Relaxed point defects in BaV8O21 (P-1)

Each is one defect in a periodic cell, named by the atoms that it adds and removes. Nearby atoms may have rearranged, and its site needn't be the most stable one. Unless it was free, the lattice is the bulk crystal's, which may come from another functional.

Mo in place of one V atom (Ba4MoO84V31, charge +1), loosely relaxed in HSE06:
120
Lattice="5.3389 -7.5495 -0.0424 8.8772 7.5301 0.0561 0.0222 0.1546 14.8624" pbc="T T T"
O 0.013 -0.005 0.007
O 7.093 -0.002 0.022
O 10.655 -0.014 0.026
O 3.558 -0.077 0.067
O 3.562 -2.956 0.497
O 7.099 -2.945 0.488
O 10.663 -2.932 0.511
O 8.877 4.604 0.532
O 7.092 -5.771 0.694
O 12.428 1.75 0.727
O 5.34 1.788 0.733
O 8.884 1.766 0.74
V 5.293 -6.19 1.077
V 5.326 -2.864 1.071
V 8.878 -2.829 1.083
Mo 3.545 1.325 1.098
V 7.146 1.374 1.133
V 10.648 1.355 1.145
V 7.097 4.69 1.113
V 10.653 4.69 1.119
O 5.338 -4.319 2.07
O 8.881 -4.304 2.091
O 1.782 -1.683 2.12
O 5.333 -1.701 2.15
O 8.864 -1.672 2.139
O 7.11 3.235 2.118
O 10.655 3.21 2.113
O 7.111 5.846 2.197
O 5.287 -6.871 2.52
O 3.59 0.668 2.64
O 7.108 0.695 2.577
O 10.693 0.671 2.585
O 5.383 2.428 3.843
O 12.495 2.408 3.849
O 7.162 -5.001 3.854
O 8.927 2.549 3.9
V 5.525 -4.635 4.006
V 10.858 2.907 4.03
V 3.749 2.927 4.055
V 7.292 2.914 4.055
O 5.452 -3.161 4.62
O 9.13 -3.183 4.652
Ba 5.37 -0.351 4.668
Ba 12.438 -0.365 4.667
O 10.898 4.349 4.664
O 7.216 4.389 4.668
O 5.299 -5.739 5.557
O 3.612 1.801 5.61
O 7.063 1.811 5.608
O 10.709 1.788 5.598
O 3.686 -1.366 6.606
O 10.785 -1.381 6.638
O 7.063 -1.339 6.615
O 8.808 6.214 6.668
O 7.116 -4.297 6.954
O 8.88 3.253 6.992
V 5.35 -4.929 7.086
O 3.574 -4.341 7.062
V 3.546 2.632 7.12
V 7.12 2.614 7.142
V 10.648 2.627 7.103
O 5.345 3.197 7.14
V 3.589 -2.484 7.74
V 7.125 -2.473 7.735
O 8.897 -3.06 7.767
V 10.699 -2.492 7.779
O 10.667 4.491 7.783
V 8.89 5.075 7.781
O 5.358 -3.101 7.864
O 7.129 4.439 7.932
O 5.42 -6.063 8.206
O 10.555 1.514 8.243
O 3.449 1.513 8.254
O 7.203 1.473 8.254
O 7.167 -1.658 9.266
O 3.528 -1.649 9.253
O 10.636 -1.646 9.283
O 8.949 5.879 9.318
O 3.344 -4.221 10.163
O 7.028 -4.234 10.196
Ba 1.773 0.505 10.203
Ba 8.899 0.5 10.221
O 5.109 3.342 10.251
O 8.784 3.304 10.252
V 3.388 -2.777 10.792
V 6.948 -2.761 10.809
V 10.487 -2.766 10.843
V 8.713 4.778 10.865
O 5.306 -2.405 10.972
O 1.759 -2.28 11.015
O 8.847 -2.27 11.031
O 7.078 5.143 11.029
O 3.543 -0.554 12.31
O 7.162 -0.544 12.324
O 10.631 -0.544 12.326
O 8.925 6.986 12.361
O 7.116 -5.702 12.665
O 3.581 -3.098 12.739
O 7.132 -3.095 12.747
O 5.38 1.838 12.735
O 8.889 1.841 12.717
O 12.462 1.793 12.746
O 5.337 4.461 12.803
O 8.912 4.451 12.797
V 7.119 -4.534 13.741
V 3.581 -1.386 13.664
V 3.576 -4.597 13.763
V 7.137 -1.216 13.772
V 10.679 -1.226 13.768
V 5.375 2.998 13.79
V 8.909 3 13.798
V 8.89 6.305 13.806
O 1.821 -1.62 14.144
O 5.345 -1.625 14.14
O 8.902 -1.637 14.164
O 7.125 5.918 14.184
O 5.354 -4.472 14.318
O 3.565 3.017 14.38
O 7.14 3.084 14.379
O 10.679 3.057 14.361

Mo in place of one V atom (Ba4MoO84V31, atomic moments summing to 1 μB), loosely relaxed in HSE06:
120
Lattice="5.3389 -7.5495 -0.0424 8.8772 7.5301 0.0561 0.0222 0.1546 14.8624" pbc="T T T"
O 7.144 0.008 0.043
O 10.651 0 0.03
O 14.168 -0.009 0.04
O 3.563 -0.052 0.071
O 7.112 -2.954 0.503
O 3.561 -2.906 0.465
O 10.663 -2.939 0.527
O 8.865 4.607 0.539
O 7.084 -5.766 0.708
O 5.353 1.797 0.745
O 8.9 1.805 0.749
O 12.407 1.803 0.727
V 5.283 -6.211 1.054
V 5.322 -2.844 1.06
V 8.881 -2.807 1.092
Mo 3.546 1.321 1.116
V 7.153 1.348 1.122
V 10.655 1.369 1.133
V 7.094 4.701 1.126
V 10.652 4.72 1.102
O 5.323 -4.281 2.071
O 8.885 -4.289 2.098
O 5.333 -1.672 2.133
O 1.776 -1.648 2.099
O 7.117 3.252 2.131
O 10.659 3.256 2.11
O 8.872 -1.652 2.151
O 7.101 5.864 2.206
O 5.266 -6.853 2.525
O 7.119 0.701 2.59
O 10.704 0.699 2.585
O 3.604 0.686 2.68
O 12.491 2.416 3.847
O 7.16 -4.998 3.853
O 5.393 2.427 3.851
O 8.939 2.548 3.902
V 5.527 -4.624 3.983
V 3.761 2.928 4.034
V 7.305 2.917 4.041
V 10.863 2.93 4.01
O 9.142 -3.176 4.619
O 5.457 -3.147 4.595
Ba 5.376 -0.354 4.643
Ba 12.444 -0.355 4.639
O 10.913 4.379 4.63
O 7.23 4.394 4.652
O 5.293 -5.728 5.551
O 3.615 1.804 5.606
O 7.07 1.813 5.609
O 10.716 1.81 5.597
O 3.708 -1.367 6.622
O 10.803 -1.378 6.646
O 7.042 -1.335 6.624
O 8.793 6.218 6.673
O 7.116 -4.299 6.949
O 8.879 3.255 6.992
V 5.353 -4.941 7.087
O 3.574 -4.355 7.092
V 3.543 2.625 7.117
V 7.123 2.602 7.144
V 10.645 2.623 7.108
O 5.346 3.183 7.155
O 8.898 -3.058 7.743
V 3.595 -2.492 7.749
V 7.123 -2.478 7.733
V 10.701 -2.499 7.777
O 10.666 4.494 7.771
V 8.887 5.073 7.778
O 5.362 -3.116 7.873
O 7.129 4.429 7.934
O 5.441 -6.083 8.199
O 3.437 1.505 8.249
O 10.531 1.502 8.241
O 7.219 1.46 8.255
O 3.524 -1.672 9.265
O 7.176 -1.681 9.271
O 10.625 -1.675 9.289
O 8.939 5.862 9.321
O 7.035 -4.264 10.216
O 3.334 -4.246 10.203
Ba 1.799 0.487 10.241
Ba 8.894 0.482 10.251
O 5.09 3.313 10.297
O 8.753 3.281 10.27
V 3.368 -2.795 10.821
V 6.949 -2.784 10.82
V 10.479 -2.785 10.869
V 8.692 4.762 10.869
O 5.316 -2.437 10.968
O 8.85 -2.273 11.04
O 7.062 5.142 11.026
O 10.609 5.214 11.067
O 3.521 -0.548 12.191
O 7.156 -0.564 12.316
O 10.634 -0.567 12.331
O 8.927 6.971 12.345
O 7.101 -5.725 12.69
O 3.589 -3.13 12.716
O 8.894 1.821 12.735
O 7.161 -3.12 12.752
O 5.395 1.813 12.759
O 12.454 1.774 12.765
O 5.335 4.439 12.819
O 8.867 4.438 12.797
V 3.584 -1.336 13.596
V 3.573 -4.587 13.754
V 7.117 -4.553 13.761
V 7.121 -1.253 13.761
V 10.689 -1.236 13.785
V 5.379 2.977 13.811
V 8.908 2.986 13.814
V 8.92 6.266 13.783
O 1.742 -1.588 14.124
O 5.422 -1.609 14.127
O 8.916 -1.646 14.188
O 7.106 5.914 14.207
O 5.358 -4.468 14.324
O 10.669 3.085 14.347
O 3.567 2.995 14.396
O 7.139 3.073 14.393

Mo in place of one V atom (Ba4MoO84V31, charge -1), loosely relaxed in HSE06:
120
Lattice="5.3389 -7.5495 -0.0424 8.8772 7.5301 0.0561 0.0222 0.1546 14.8624" pbc="T T T"
O 3.554 -0.062 0.041
O 7.114 -0.004 0.02
O 10.657 -0.013 0.021
O 14.202 -0.021 0.018
O 7.105 -2.956 0.5
O 3.562 -2.936 0.504
O 10.662 -2.949 0.528
O 8.874 4.598 0.543
O 7.088 -5.796 0.671
O 5.341 1.757 0.712
O 8.891 1.761 0.721
O 12.422 1.755 0.704
V 5.291 -6.186 1.071
V 5.325 -2.832 1.053
V 8.88 -2.803 1.068
Mo 3.542 1.348 1.122
V 7.14 1.367 1.13
V 10.654 1.362 1.133
V 7.097 4.714 1.101
V 10.65 4.727 1.106
O 5.331 -4.29 2.068
O 8.879 -4.303 2.091
O 5.338 -1.676 2.144
O 8.868 -1.667 2.147
O 1.771 -1.649 2.114
O 10.656 3.249 2.117
O 7.109 3.252 2.119
O 7.107 5.86 2.198
O 5.282 -6.853 2.537
O 7.097 0.698 2.596
O 10.705 0.689 2.595
O 3.589 0.658 2.657
O 7.159 -5.003 3.859
O 5.373 2.432 3.855
O 12.492 2.418 3.861
O 8.926 2.546 3.907
V 5.518 -4.631 3.966
V 3.739 2.932 4.031
V 7.29 2.913 4.014
V 10.851 2.916 3.994
O 5.445 -3.159 4.593
O 9.117 -3.178 4.636
Ba 5.383 -0.342 4.612
Ba 12.444 -0.348 4.592
O 7.21 4.385 4.641
O 10.884 4.354 4.645
O 5.3 -5.732 5.557
O 3.607 1.803 5.613
O 7.062 1.81 5.606
O 10.712 1.794 5.6
O 3.707 -1.366 6.617
O 10.805 -1.382 6.631
O 7.043 -1.334 6.616
O 8.792 6.217 6.668
O 7.116 -4.292 6.949
O 8.88 3.256 6.987
V 5.353 -4.937 7.085
O 3.576 -4.348 7.081
V 3.543 2.63 7.118
V 7.125 2.605 7.136
V 10.648 2.624 7.101
O 5.345 3.189 7.147
V 7.122 -2.468 7.739
O 8.898 -3.054 7.753
V 3.593 -2.481 7.757
V 10.703 -2.491 7.778
O 10.667 4.495 7.778
V 8.888 5.079 7.785
O 5.361 -3.11 7.876
O 7.13 4.431 7.933
O 5.441 -6.073 8.204
O 10.538 1.512 8.244
O 3.433 1.514 8.258
O 7.22 1.466 8.251
O 3.531 -1.653 9.262
O 7.172 -1.66 9.263
O 10.638 -1.65 9.275
O 8.945 5.874 9.315
O 3.357 -4.218 10.202
O 7.036 -4.236 10.219
Ba 1.774 0.481 10.282
Ba 8.9 0.483 10.296
O 5.123 3.34 10.266
O 8.788 3.301 10.277
V 6.954 -2.763 10.843
V 3.39 -2.779 10.852
V 10.496 -2.771 10.873
V 8.715 4.773 10.904
O 5.315 -2.405 10.966
O 1.753 -2.286 11.007
O 8.856 -2.275 11.016
O 7.077 5.145 11.019
O 3.532 -0.555 12.285
O 7.166 -0.559 12.3
O 10.631 -0.56 12.308
O 8.929 6.972 12.338
O 7.112 -5.719 12.666
O 3.585 -3.114 12.74
O 7.147 -3.12 12.745
O 5.379 1.812 12.73
O 8.893 1.815 12.72
O 12.465 1.786 12.736
O 5.337 4.429 12.799
O 8.896 4.419 12.795
V 3.579 -1.312 13.701
V 3.576 -4.604 13.756
V 7.118 -4.559 13.75
V 7.132 -1.222 13.768
V 10.684 -1.229 13.772
V 5.375 2.965 13.794
V 8.911 2.967 13.811
V 8.902 6.304 13.805
O 1.799 -1.618 14.147
O 5.362 -1.622 14.147
O 8.91 -1.631 14.192
O 7.115 5.917 14.211
O 5.36 -4.465 14.313
O 10.675 3.066 14.348
O 3.566 3.02 14.379
O 7.132 3.076 14.374
